Relaxed point defects in ZnBeGe2N4 (I-4)

Each is one defect in a periodic cell, named by the atoms that it adds and removes. Nearby atoms may have rearranged, and its site needn't be the most stable one. Unless it was free, the lattice is the bulk crystal's, which may come from another functional.

N in place of one Zn atom (Be10Ge20N41Zn9, charge -2, atomic moments summing to 0.7 μB), loosely relaxed in r2SCAN:
80
Lattice="4.3519 0 8.6473 -8.7038 4.3519 0 -4.3519 -8.7038 0" pbc="T T T"
Ge -6.505 -6.563 0.039
Zn -8.735 -4.367 0.011
Zn -4.376 -4.384 0.014
Ge -6.543 -2.192 0.02
Zn -8.703 -0.005 0.002
Zn -4.354 -0.019 0.02
Ge -6.57 2.194 0.013
Ge -10.881 -2.103 0.194
N -5.493 -7.479 1.242
N -7.636 -5.541 1.177
N -9.791 -3.181 1.228
N -5.478 -3.182 1.187
N -1.084 -3.156 1.159
N -7.612 -1.197 1.184
N -3.24 -1.211 1.162
N -5.471 1.158 1.157
N -7.603 3.137 1.177
N -3.248 -5.438 1.292
Ge -10.937 -4.392 2.139
Ge -2.148 -0.006 2.126
Be -8.686 2.21 2.132
Be -4.391 -6.547 2.169
Ge -6.559 -4.371 2.179
Ge -2.15 -4.273 2.21
Be -8.699 -2.19 2.21
Be -4.358 -2.173 2.171
Ge -6.536 -0.004 2.178
Be -4.376 2.161 2.176
N -3.378 -7.645 3.161
N -5.355 -5.417 3.175
N -7.72 -3.292 3.204
N -3.348 -3.234 3.192
N -9.696 -1.053 3.186
N -5.373 -1.098 3.18
N -1.006 -1.094 3.171
N -3.388 1.014 3.15
N -7.717 1.059 3.182
N -5.37 3.272 3.174
Zn -2.194 -6.542 4.292
Ge -4.321 -4.365 4.302
Ge -4.374 -0.017 4.338
Ge 0.002 -0.032 4.319
Zn -2.156 2.085 4.259
Zn -6.522 2.155 4.347
Ge -8.726 -4.381 4.357
Ge 0.003 -4.353 4.359
Zn -6.551 -2.199 4.382
Zn -2.177 -2.148 4.369
N -7.635 -5.495 5.378
N -1.156 -7.731 5.468
N -3.281 -5.366 5.479
N -5.371 -3.392 5.455
N -1.09 -3.366 5.509
N -7.667 -1.007 5.532
N -3.312 -1.003 5.523
N 1.049 -1.026 5.495
N -5.448 0.944 5.515
N -1.063 0.955 5.491
Be -6.404 -4.567 6.344
Ge -4.316 -6.584 6.49
Ge -0.09 -6.549 6.508
Be -2.22 -4.356 6.509
Ge -4.388 -2.199 6.515
Ge -0.003 -2.198 6.513
Be -6.568 -0.022 6.52
Be -2.195 -0.006 6.505
Be 2.192 -0.034 6.511
Ge -4.375 2.182 6.506
N -7.488 -3.568 6.89
N 3.158 -1.111 7.438
N -5.497 -5.522 7.472
N -1.284 -5.41 7.489
N 1.166 -3.266 7.526
N -3.201 -3.25 7.508
N -5.574 -1.145 7.529
N -1.197 -1.122 7.502
N -3.177 1.092 7.488
N 1.194 1.068 7.51
N -7.91 -2.936 8.025
Ge 2.225 -2.137 8.623

N in place of one Zn atom (Be10Ge20N41Zn9, charge -4, atomic moments summing to 0.7 μB), loosely relaxed in r2SCAN:
80
Lattice="4.3519 0 8.6473 -8.7038 4.3519 0 -4.3519 -8.7038 0" pbc="T T T"
Ge -6.377 -6.757 0.007
Ge -6.492 -2.209 0.006
Ge -2.261 -2.225 0.012
N -7.628 -5.579 1.088
N -1.073 -3.155 1.142
N -5.431 1.148 1.148
N -3.179 -5.494 1.181
N -9.795 -3.174 1.151
N -5.461 -3.236 1.167
N -3.335 -1.287 1.203
N -7.575 -1.211 1.159
N -7.552 3.12 1.17
N -5.513 -7.029 1.624
Ge -1.971 0.027 1.867
Ge -6.53 -4.473 2.142
Ge -10.89 -4.381 2.113
Be -4.312 2.13 2.126
Be -8.656 2.213 2.103
Ge -2.119 -4.328 2.164
Be -8.686 -2.218 2.154
Be -4.354 -2.206 2.172
Ge -6.493 -0.019 2.151
Be -4.255 -6.406 2.288
N -7.706 -3.325 3.146
N -0.949 -1.069 3.079
N -7.687 1.045 3.15
N -3.345 1.01 3.081
N -5.337 3.265 3.147
N -3.271 -7.615 3.185
N -3.3 -3.259 3.167
N -9.664 -1.08 3.157
N -5.357 -1.122 3.167
N -5.307 -5.296 3.301
Ge -0.004 0.016 4.243
Zn -2.207 2.147 4.228
Ge -8.701 -4.397 4.333
Zn -6.542 -2.215 4.318
Zn -2.115 -2.122 4.272
Ge -8.663 -0.025 4.325
Ge -4.312 -0.001 4.271
Zn -6.481 2.153 4.319
Zn -2.139 -6.509 4.354
Ge -4.311 -4.247 4.38
N 1.036 -1.014 5.415
N -1.078 0.99 5.409
N -7.616 -5.375 5.477
N -3.266 -5.313 5.486
N -9.779 -3.38 5.482
N -1.063 -3.38 5.459
N -5.392 -3.296 5.532
N -7.631 -1.034 5.487
N -3.244 -1.002 5.464
N -5.401 0.94 5.46
Ge -4.419 -6.481 6.435
Be 1.985 0.078 6.418
Be -2.158 -4.396 6.502
Be -6.571 -4.345 6.516
Ge -8.686 -2.258 6.533
Ge 0.021 -2.206 6.455
Ge -4.324 -2.13 6.511
Be -6.496 -0.027 6.46
Be -2.111 -0.019 6.456
Ge -4.359 2.162 6.635
N 1.178 -3.317 7.444
N 1.048 1.176 7.395
N -1.175 -5.51 7.474
N -5.563 -5.421 7.458
N -7.463 -3.244 7.461
N -3.15 -3.247 7.48
N -1.143 -1.156 7.466
N -5.502 -1.081 7.517
N -3 0.996 7.479
N 2.699 -0.814 7.636
Zn -4.336 -4.38 8.633
Zn -0.012 -4.421 8.646
Ge -6.542 -2.208 8.639
Zn -4.295 0.034 8.632
Zn 0.046 -0.016 8.636
N 3.08 0.084 8.605
Ge -2.165 2.178 8.644

N in place of one Be atom (Be9Ge20N41Zn10, charge +1), loosely relaxed in r2SCAN:
80
Lattice="4.3519 0 8.6473 -8.7038 4.3519 0 -4.3519 -8.7038 0" pbc="T T T"
Ge -2.16 -2.17 0.006
Zn -4.362 0 0.001
Zn -4.329 -8.641 0.076
N -3.169 -5.397 1.033
N -7.675 -5.519 1.121
N -9.806 -3.166 1.168
N -5.495 -3.158 1.153
N -1.078 -3.147 1.165
N -7.619 -1.18 1.16
N -3.23 -1.162 1.166
N -5.466 1.178 1.156
N -7.589 3.171 1.162
N -5.484 -7.328 1.286
Ge -6.669 -4.284 2.07
Ge -2.147 -4.338 2.149
N -4.729 -6.443 2.232
Ge -10.827 -4.401 2.173
Be -8.734 -2.151 2.158
Be -4.382 -2.166 2.166
Ge -6.545 0.007 2.156
Ge -2.203 -0.024 2.237
Be -8.687 2.181 2.157
Be -4.371 2.157 2.16
N -5.456 -5.507 2.999
N -3.383 -3.299 3.131
N -7.74 -3.262 3.173
N -9.696 -1.056 3.164
N -5.358 -1.062 3.159
N -0.983 -1.073 3.164
N -7.703 1.084 3.168
N -3.374 1.071 3.168
N -5.286 3.227 3.164
N -3.129 -7.842 3.356
Zn -2.134 -6.533 4.331
Ge -8.719 -4.359 4.334
Ge -4.326 -4.39 4.286
Zn -6.534 -2.17 4.32
Zn -2.18 -2.191 4.32
Ge -8.694 0.007 4.326
Ge -4.38 0.002 4.339
Zn -6.521 2.188 4.338
Ge 0.047 -0.052 4.358
Zn -2.24 2.114 4.387
N -5.432 -3.41 5.426
N -3.29 -5.37 5.459
N -7.625 -5.342 5.484
N -9.751 -3.368 5.522
N -1.072 -3.361 5.483
N -7.627 -0.989 5.49
N -3.285 -1.002 5.463
N 1.079 -1.03 5.549
N -5.423 1.006 5.511
N -1.058 0.976 5.469
Ge -4.357 -2.196 6.443
Ge -4.361 -6.542 6.472
Be -6.537 -4.365 6.476
Be -2.179 -4.336 6.461
Ge -8.688 -2.175 6.49
Ge -0.001 -2.192 6.506
Be -6.527 0.004 6.496
Be -2.184 -0.008 6.481
Be 2.187 -0.001 6.507
Ge -4.356 2.193 6.511
N -5.545 -5.468 7.459
N -1.185 -5.438 7.464
N -3.178 -3.251 7.457
N -7.521 -3.247 7.5
N 1.194 -3.237 7.497
N -5.518 -1.127 7.452
N -1.189 -1.102 7.482
N 3.196 -1.057 7.538
N -3.17 1.103 7.476
N 1.186 1.106 7.497
Ge -2.231 -6.445 8.605
Zn -4.407 -4.323 8.592
Zn -0.027 -4.315 8.628
Ge -6.51 -2.178 8.642
Ge -2.208 -2.154 8.624
Zn -4.36 0 8.627
Ge -2.181 2.171 8.639

N in place of one Be atom (Be9Ge20N41Zn10, charge -3), loosely relaxed in r2SCAN:
80
Lattice="4.3519 0 8.6473 -8.7038 4.3519 0 -4.3519 -8.7038 0" pbc="T T T"
Ge -6.54 -6.576 0.004
Zn -8.73 -4.349 0.015
Ge -2.191 -2.279 0.044
Ge -10.979 -2.191 0.001
Ge -6.557 -2.18 0.018
Zn -8.798 -0.018 0.044
Zn -4.338 -0.04 0.015
Ge -6.532 2.165 0.013
N -3.766 -5.988 0.877
N -2.692 -4.858 0.912
N -5.65 -7.759 1.015
N -7.619 -5.553 1.157
N -5.5 -3.183 1.17
N -9.815 -3.132 1.168
N -0.949 -3.01 1.248
N -3.318 -1.301 1.182
N -7.623 -1.175 1.181
N -5.462 1.152 1.167
N -7.543 3.193 1.181
Ge -2.221 -0.079 2.142
Ge -6.561 -4.367 2.18
Ge -10.854 -4.321 2.191
Be -8.747 -2.153 2.183
Be -4.378 -2.229 2.18
Ge -6.541 -0.007 2.183
Be -4.345 2.155 2.166
Be -8.635 2.27 2.193
Ge -2.012 -4.153 2.341
N -7.769 -3.26 3.162
N -5.379 -1.099 3.184
N -0.993 -1.067 3.193
N -3.384 1.017 3.152
N -7.677 1.08 3.214
N -5.308 3.24 3.157
N -3.208 -7.731 3.304
N -5.49 -5.321 3.268
N -3.365 -3.213 3.264
N -9.645 -1.039 3.268
Ge -8.707 -4.376 4.336
Ge -4.391 -4.361 4.313
Zn -6.556 -2.221 4.348
Ge -4.367 -0.024 4.334
Ge 0.022 0.014 4.322
Zn -2.177 2.128 4.281
Zn -2.164 -6.518 4.363
Zn -2.155 -2.134 4.396
Ge -8.646 0.003 4.411
Zn -6.506 2.204 4.358
N -7.653 -5.415 5.477
N -3.321 -5.347 5.478
N -9.773 -3.404 5.517
N -5.427 -3.372 5.506
N -1.075 -3.365 5.517
N -7.618 -1.03 5.545
N -3.289 -0.982 5.517
N 1.046 -1.014 5.512
N -5.435 0.959 5.497
N -1.094 0.97 5.488
Ge -0.001 -6.584 6.538
Ge -4.37 -6.548 6.471
Be -6.542 -4.403 6.452
Be -2.22 -4.388 6.471
Ge -4.373 -2.191 6.489
Ge -0.009 -2.172 6.51
Be -6.536 -0.04 6.516
Be -2.197 0.004 6.503
Be 2.154 -0.033 6.508
Ge -4.375 2.148 6.504
N -1.29 -5.505 7.396
N -7.489 -3.372 7.396
N -5.537 -5.48 7.485
N -3.183 -3.256 7.491
N 1.151 -3.264 7.451
N 3.137 -1.172 7.497
N -5.533 -1.144 7.459
N -1.212 -1.109 7.499
N -3.191 1.084 7.517
N 1.127 1.078 7.465
Zn -0.116 -4.377 8.592
Zn -4.341 4.333 8.645

N in place of one Be atom (Be9Ge20N41Zn10, charge -5), loosely relaxed in r2SCAN:
80
Lattice="4.3519 0 8.6473 -8.7038 4.3519 0 -4.3519 -8.7038 0" pbc="T T T"
Zn -4.415 -4.318 0.034
Ge -10.853 -2.086 0.018
Ge -6.582 -2.134 0.012
Ge -6.508 2.282 0.026
N -5.585 -7.659 1.001
N -9.65 -2.949 1.032
N -7.566 -5.529 1.1
N -3.217 -5.404 1.051
N -3.292 -1.242 1.143
N -5.427 1.112 1.097
N -7.843 3.022 1.089
N -1.158 -3.174 1.18
N -5.534 -3.131 1.179
N -7.61 -1.097 1.158
Ge -10.411 -4.777 1.771
Be -0.057 -2.188 2.137
Be -8.753 -2.097 2.133
Ge -2.127 -0.066 2.105
Ge -6.516 0.045 2.145
Be -4.188 2.033 2.101
Ge -2.243 -4.364 2.151
Ge -6.631 -4.322 2.193
Be -4.395 -2.171 2.152
N -7.843 -3.207 3.137
N -3.271 0.955 3.128
N -3.404 -3.251 3.162
N -5.379 -1.059 3.17
N -0.979 -1.096 3.172
N -9.727 -1.01 3.181
N -7.707 1.096 3.157
N -4.98 2.905 3.162
N -5.543 -5.273 3.283
N -3.347 -7.482 3.442
N -10.969 -4.117 3.364
Ge -9.003 -4.308 4.201
Zn -6.544 2.337 4.23
Ge -4.44 -4.3 4.318
Ge -0.005 -4.309 4.312
Zn -6.614 -2.176 4.295
Zn -2.205 -2.152 4.313
Ge -4.366 0.033 4.304
Ge -0.038 0.064 4.331
Zn -2.296 2.233 4.325
Zn -2.17 -6.37 4.456
N -7.749 -5.231 5.473
N -3.347 -5.217 5.527
N -5.469 -3.266 5.492
N -1.097 -3.338 5.477
N -3.303 -0.972 5.472
N 0.999 -0.978 5.523
N -7.649 -0.949 5.482
N -5.445 1.024 5.46
N -1.185 0.996 5.489
N -1.095 -7.626 5.596
Ge -4.422 -6.5 6.405
Be -6.601 -4.299 6.439
Ge 0.008 -6.488 6.521
Be -2.217 -4.298 6.489
Ge -0.035 -2.155 6.483
Ge -4.389 -2.119 6.485
Be -6.532 0.05 6.451
Be 2.126 0.045 6.486
Be -2.232 0.052 6.486
Ge -4.367 2.231 6.456
N -5.588 -5.42 7.338
N 3.11 -1.098 7.449
N -5.544 -1.01 7.425
N 1.108 1.158 7.426
N -1.207 -5.404 7.472
N -7.502 -3.183 7.505
N -3.182 -3.194 7.461
N 1.139 -3.237 7.463
N -1.227 -1.095 7.477
N -3.171 1.148 7.463
Ge -2.177 -6.535 8.611
Zn -4.396 -4.367 8.575
Zn -8.672 -4.338 8.637
Ge 2.167 -2.189 8.627
Zn 0.019 -0.019 8.594
Zn -4.367 0.077 8.632

N in place of one Be atom (Be9Ge20N41Zn10, charge -2, atomic moments summing to 0.7 μB), loosely relaxed in r2SCAN:
80
Lattice="4.3519 0 8.6473 -8.7038 4.3519 0 -4.3519 -8.7038 0" pbc="T T T"
Ge -6.539 -6.586 0.018
Zn -8.714 -4.363 0.015
Ge -10.925 -2.232 0.006
Ge -6.549 -2.178 0.02
Ge -2.18 -2.189 0.014
Zn -8.761 -0.018 0.017
Zn -4.339 -0.023 0.008
Ge -6.528 2.165 0.004
Zn -8.686 4.338 0
N -5.661 -7.787 1.011
N -3.822 -6.076 1
N -2.785 -5.07 0.995
N -7.608 -5.556 1.166
N -9.816 -3.166 1.18
N -5.493 -3.182 1.179
N -1 -3.046 1.192
N -3.323 -1.285 1.182
N -7.62 -1.177 1.178
N -5.459 1.158 1.164
N -7.559 3.175 1.171
Ge -10.861 -4.36 2.199
Ge -6.559 -4.364 2.19
Be -8.745 -2.154 2.175
Be -4.388 -2.21 2.179
Ge -2.228 -0.076 2.158
Ge -6.539 -0.002 2.177
Be -8.661 2.246 2.168
Be -4.341 2.15 2.17
Ge -2.045 -4.133 2.307
N -7.771 -3.253 3.161
N -3.371 -3.215 3.247
N -5.378 -1.092 3.18
N -1.001 -1.089 3.187
N -9.677 -1.016 3.226
N -3.38 1.025 3.165
N -7.69 1.083 3.193
N -5.305 3.231 3.162
N -3.227 -7.736 3.277
N -5.479 -5.311 3.279
Zn -2.184 -6.51 4.327
Ge -8.71 -4.369 4.331
Ge -4.384 -4.354 4.332
Zn -6.55 -2.214 4.342
Ge -4.37 -0.022 4.336
Ge 0.016 0.002 4.315
Zn -2.174 2.141 4.292
Zn -2.158 -2.145 4.407
Ge -8.661 0.009 4.385
Zn -6.512 2.195 4.352
N -7.651 -5.389 5.483
N -3.3 -5.341 5.49
N -9.783 -3.381 5.495
N -5.424 -3.357 5.514
N -1.066 -3.37 5.527
N -7.623 -1.015 5.525
N -3.29 -0.984 5.517
N 1.05 -1.017 5.511
N -5.436 0.962 5.499
N -1.088 0.97 5.481
Ge -4.37 -6.54 6.466
Be -6.54 -4.381 6.459
Be -2.195 -4.384 6.494
Ge -8.711 -2.222 6.497
Ge -4.363 -2.188 6.498
Ge 0 -2.175 6.515
Be -6.528 -0.032 6.512
Be -2.19 0.003 6.496
Be 2.153 -0.011 6.489
Ge -4.368 2.157 6.492
N -7.503 -3.323 7.409
N -5.539 -5.47 7.482
N -1.219 -5.498 7.46
N -3.174 -3.258 7.499
N 1.176 -3.26 7.487
N -5.537 -1.14 7.473
N -1.204 -1.11 7.499
N 3.151 -1.135 7.469
N -3.185 1.09 7.503
N 1.135 1.096 7.457
Zn -0.083 -4.337 8.62

N in place of one Be atom (Be9Ge20N41Zn10, charge -4, atomic moments summing to 0.7 μB), loosely relaxed in r2SCAN:
80
Lattice="4.3519 0 8.6473 -8.7038 4.3519 0 -4.3519 -8.7038 0" pbc="T T T"
Zn -4.404 -4.324 0.046
Ge -10.859 -2.103 0.007
Ge -6.579 -2.141 0.011
N -5.57 -7.662 1.004
N -3.173 -5.39 1.05
N -9.688 -3.034 1.041
N -7.573 -5.536 1.096
N -3.292 -1.235 1.148
N -5.447 1.125 1.079
N -7.697 3.072 1.08
N -5.534 -3.138 1.179
N -1.118 -3.132 1.177
N -7.624 -1.117 1.158
Ge -10.461 -4.713 1.833
Ge -2.214 -4.338 2.15
Be -4.396 -2.174 2.15
Be -0.005 -2.152 2.142
Be -8.759 -2.124 2.14
Ge -2.132 -0.054 2.108
Ge -6.529 0.039 2.142
Be -4.194 2.042 2.087
Ge -6.629 -4.327 2.194
N -7.846 -3.215 3.136
N -3.287 0.971 3.123
N -7.702 1.11 3.149
N -5.023 2.944 3.103
N -3.396 -3.25 3.157
N -5.386 -1.06 3.157
N -0.957 -1.074 3.163
N -9.717 -1.01 3.175
N -5.541 -5.28 3.276
N -11.002 -4.077 3.412
N -3.372 -7.437 3.492
Ge -9.003 -4.296 4.21
Zn -6.551 2.339 4.241
Ge -4.435 -4.306 4.307
Ge 0.003 -4.304 4.309
Zn -6.615 -2.182 4.293
Zn -2.188 -2.152 4.297
Ge -4.372 0.027 4.293
Zn -2.287 2.229 4.321
Ge -0.044 0.078 4.356
Zn -2.158 -6.34 4.478
N -5.456 1.023 5.444
N -7.76 -5.245 5.461
N -3.36 -5.21 5.544
N -5.473 -3.282 5.489
N -1.094 -3.339 5.474
N -3.304 -0.98 5.454
N 0.995 -0.977 5.536
N -7.644 -0.948 5.477
N -1.199 1.005 5.512
N -1.09 -7.619 5.604
Ge -4.416 -6.502 6.42
Be -6.61 -4.302 6.439
Ge -4.392 2.226 6.438
Ge 0.011 -6.478 6.521
Be -2.214 -4.297 6.494
Ge -0.035 -2.161 6.491
Ge -4.386 -2.132 6.47
Be -6.537 0.042 6.451
Be -2.244 0.029 6.473
Be 2.127 0.051 6.491
N -5.597 -5.433 7.39
N -5.54 -1.033 7.427
N -3.217 1.113 7.442
N 1.113 1.156 7.435
N -1.2 -5.399 7.479
N -7.506 -3.189 7.499
N -3.185 -3.195 7.462
N 1.145 -3.24 7.468
N -1.233 -1.095 7.478
N 3.122 -1.097 7.46
Ge -2.166 -6.538 8.613
Zn -4.365 -4.375 8.562
Zn -8.671 -4.34 8.626
Ge 2.162 -2.183 8.629
Zn -4.392 0.048 8.638
Zn 0.023 -0.024 8.593
Ge -2.185 2.179 8.595

N in place of one Ge atom (Be10Ge19N41Zn10, charge +1), loosely relaxed in r2SCAN:
80
Lattice="4.3519 0 8.6473 -8.7038 4.3519 0 -4.3519 -8.7038 0" pbc="T T T"
Ge -6.523 -6.524 0.003
Zn -8.741 -4.377 0.006
Ge -10.904 -2.192 0.028
Ge -6.539 -2.174 0.005
Ge -2.174 -2.138 0.004
Zn -8.711 0.014 0.005
Zn -4.326 -0.003 0.036
N -5.439 -7.51 1.18
N -7.598 -5.538 1.164
N -3.265 -5.548 1.205
N -9.886 -3.217 1.22
N -5.444 -3.149 1.162
N -1.106 -3.133 1.19
N -7.621 -1.191 1.165
N -3.177 -1.147 1.233
N -5.464 1.172 1.166
N -7.614 3.133 1.151
Be -4.432 -6.505 2.198
Ge -10.945 -4.425 2.23
Ge -6.526 -4.335 2.153
Ge -2.182 -4.342 2.177
Be -8.733 -2.195 2.178
Be -4.336 -2.15 2.184
Ge -6.542 -0.015 2.163
Ge -2.12 0.059 2.248
Be -8.637 2.163 2.19
Be -4.357 2.174 2.167
N -5.346 -5.39 3.172
N -7.713 -3.281 3.156
N -3.33 -3.24 3.181
N -9.734 -1.097 3.176
N -5.353 -1.066 3.166
N -7.724 1.048 3.17
N -3.364 1.09 3.184
N -5.349 3.256 3.177
N -3.512 -7.817 3.395
N -0.839 -0.892 3.407
Zn -2.208 -6.578 4.333
Ge -8.684 -4.37 4.315
Ge -0.023 -4.372 4.333
Ge -4.336 -4.324 4.331
Zn -6.533 -2.175 4.327
Zn -2.15 -2.122 4.348
Ge -4.377 0.014 4.327
N 0 0.002 4.333
Zn -2.125 2.148 4.319
Zn -6.583 2.201 4.319
N -0.884 0.832 5.244
N 0.893 -0.837 5.256
N -7.607 -5.375 5.469
N -3.263 -5.34 5.474
N -9.748 -3.365 5.476
N -5.427 -3.36 5.493
N -1.091 -3.361 5.487
N -7.639 -0.991 5.494
N -3.318 -0.992 5.494
N -5.463 1.013 5.479
Ge -4.29 -6.588 6.414
Ge -0.057 -2.114 6.427
Be 2.182 0.075 6.443
Be -6.516 -4.375 6.47
Be -2.185 -4.351 6.497
Ge -8.692 -2.184 6.491
Ge -4.384 -2.172 6.506
Be -2.203 -0.077 6.467
Be -6.557 0.024 6.487
Ge -4.358 2.175 6.464
N -5.507 -5.531 7.42
N 3.145 -1.088 7.437
N -3.158 1.091 7.441
N -1.173 -5.46 7.488
N -7.518 -3.267 7.491
N -3.197 -3.246 7.505
N 1.154 -3.164 7.453
N -5.565 -1.096 7.515
N -1.193 -1.077 7.489
N 1.202 1.082 7.48
Zn 0.007 -4.332 8.638
Zn 4.342 -0.011 8.64
Ge -2.163 2.148 8.622

N in place of one Ge atom (Be10Ge19N41Zn10, charge -1), loosely relaxed in r2SCAN:
80
Lattice="4.3519 0 8.6473 -8.7038 4.3519 0 -4.3519 -8.7038 0" pbc="T T T"
Ge -6.552 -2.193 0.021
Ge -2.158 -2.137 0.022
Zn -8.717 0.023 0.014
Zn -4.318 -0.029 0.054
N -3.217 -5.445 1.085
N -9.735 -3.176 1.073
N -7.582 3.157 1.145
N -5.44 -7.518 1.15
N -7.596 -5.548 1.152
N -5.452 -3.166 1.171
N -1.071 -3.098 1.21
N -7.605 -1.169 1.168
N -5.452 1.174 1.162
N -3.152 -1.146 1.261
Be -4.275 -6.519 2.117
Ge -10.902 -4.277 2.141
Be -8.71 -2.177 2.136
Ge -6.522 -4.366 2.162
Ge -2.156 -4.336 2.155
Be -4.325 -2.161 2.191
Ge -6.529 0.007 2.17
Be -8.61 2.233 2.244
Be -4.357 2.189 2.166
Ge -2.047 0.056 2.303
N -3.278 -7.486 2.936
N -7.703 -3.279 3.149
N -9.681 -1.059 3.148
N -5.357 3.296 3.134
N -5.337 -5.427 3.152
N -3.343 -3.277 3.172
N -5.346 -1.062 3.168
N -7.693 1.078 3.186
N -3.349 1.095 3.186
N -0.877 -0.936 3.523
Zn -2.222 -6.606 4.243
Ge -8.698 -4.367 4.296
Ge -4.339 -4.373 4.317
Ge -0.008 -4.356 4.326
Zn -6.526 -2.181 4.323
Ge -4.366 0.024 4.329
Zn -2.076 2.107 4.345
Zn -6.612 2.305 4.32
Zn -2.182 -2.172 4.359
N -0.197 -0.161 4.615
N 0.791 -0.902 5.374
N -1.035 0.705 5.432
N -7.61 -5.375 5.455
N -3.275 -5.389 5.466
N -9.773 -3.373 5.463
N -5.422 -3.38 5.48
N -1.101 -3.404 5.503
N -7.635 -0.993 5.489
N -3.325 -0.999 5.497
N -5.467 1.042 5.457
Ge -4.346 -6.639 6.391
Be 2.123 0.042 6.429
Be -6.521 -4.381 6.462
Be -2.193 -4.392 6.476
Ge -8.708 -2.193 6.474
Ge -4.374 -2.186 6.485
Ge -0.06 -2.18 6.487
Be -2.204 -0.072 6.498
Be -6.538 0.026 6.481
Ge -4.361 2.182 6.464
N -5.519 -5.539 7.411
N 3.138 -1.085 7.434
N -1.19 -5.478 7.478
N -7.511 -3.256 7.474
N -3.169 -3.255 7.467
N 1.185 -3.197 7.484
N -5.536 -1.081 7.469
N -1.198 -1.117 7.538
N -3.18 1.095 7.461
N 1.174 1.071 7.477
Ge -2.181 -6.556 8.642
Zn -4.35 -4.407 8.587
Zn -0.013 -4.327 8.607
Ge -6.513 -2.168 8.642
Ge -2.17 2.157 8.63
Zn -4.347 4.343 8.643

N in place of one Ge atom (Be10Ge19N41Zn10, charge -3), loosely relaxed in r2SCAN:
80
Lattice="4.3519 0 8.6473 -8.7038 4.3519 0 -4.3519 -8.7038 0" pbc="T T T"
Zn -8.684 -4.377 0.001
Zn -4.347 -4.347 0.028
Ge -10.893 -2.163 0.021
Ge -6.526 -2.167 0.031
Ge -2.166 -2.17 0.016
Zn -0.008 0.002 0.016
N -5.419 1.187 1.133
N -7.507 3.159 1.074
N -5.411 -7.499 1.211
N -7.583 -5.552 1.158
N -3.252 -5.539 1.196
N -9.811 -3.166 1.168
N -5.465 -3.172 1.187
N -1.105 -3.211 1.156
N -7.604 -1.173 1.189
N -3.237 -1.2 1.185
Ge -6.501 0.031 2.133
Be -8.677 2.15 2.099
Be -4.357 -6.535 2.208
Ge -10.891 -4.354 2.168
Ge -6.522 -4.386 2.172
Ge -2.2 -4.346 2.2
Be -8.731 -2.174 2.186
Be -4.34 -2.17 2.171
Ge -2.142 0.002 2.178
Be -4.321 2.156 2.151
N -7.718 -3.283 3.15
N -0.922 -1.146 3.057
N -5.34 -1.046 3.143
N -7.701 1.066 3.146
N -3.349 1.084 3.145
N -3.351 -7.643 3.205
N -5.333 -5.411 3.178
N -3.381 -3.271 3.177
N -9.756 -1.086 3.228
N -5.342 3.277 3.156
Ge -8.713 -4.349 4.325
Ge -0.023 -4.33 4.327
Zn -6.562 -2.109 4.274
Zn -2.157 -2.134 4.305
Ge -4.306 0.004 4.316
Zn -6.507 2.158 4.327
Ge -4.408 -4.335 4.409
Ge -0.031 -0.05 4.353
Zn -6.348 -6.529 4.511
Zn -2.343 -6.503 4.517
N -1.334 0.598 5.305
N -7.645 -5.325 5.484
N -9.766 -3.342 5.484
N -5.514 -3.254 5.461
N -1.079 -3.338 5.5
N -3.355 -1.073 5.492
N -7.648 -0.962 5.488
N 1.114 -1.035 5.488
N -5.397 0.976 5.49
N -3.361 -5.205 5.654
N -4.766 -5.798 6.11
Be -6.569 -4.255 6.435
Be -2.178 -0.087 6.448
Ge -0.033 -6.492 6.494
Ge -4.41 -2.184 6.503
Ge 0.008 -2.156 6.496
Be -6.529 0.016 6.495
Be 2.182 0.009 6.532
Ge -4.308 2.158 6.484
Be -2.215 -4.312 6.556
N -5.428 -5.238 7.256
N -1.179 -5.418 7.513
N -7.553 -3.203 7.494
N -3.193 -3.2 7.53
N 1.185 -3.246 7.501
N -5.549 -1.081 7.517
N -1.176 -1.131 7.519
N 1.344 0.967 7.536
N -3.112 1.103 7.475
N -5.477 3.195 7.498
Ge -1.992 2.222 8.502
Ge -2.19 -6.595 8.607
Zn -4.313 0.024 8.641
Zn 0.054 0.047 8.57
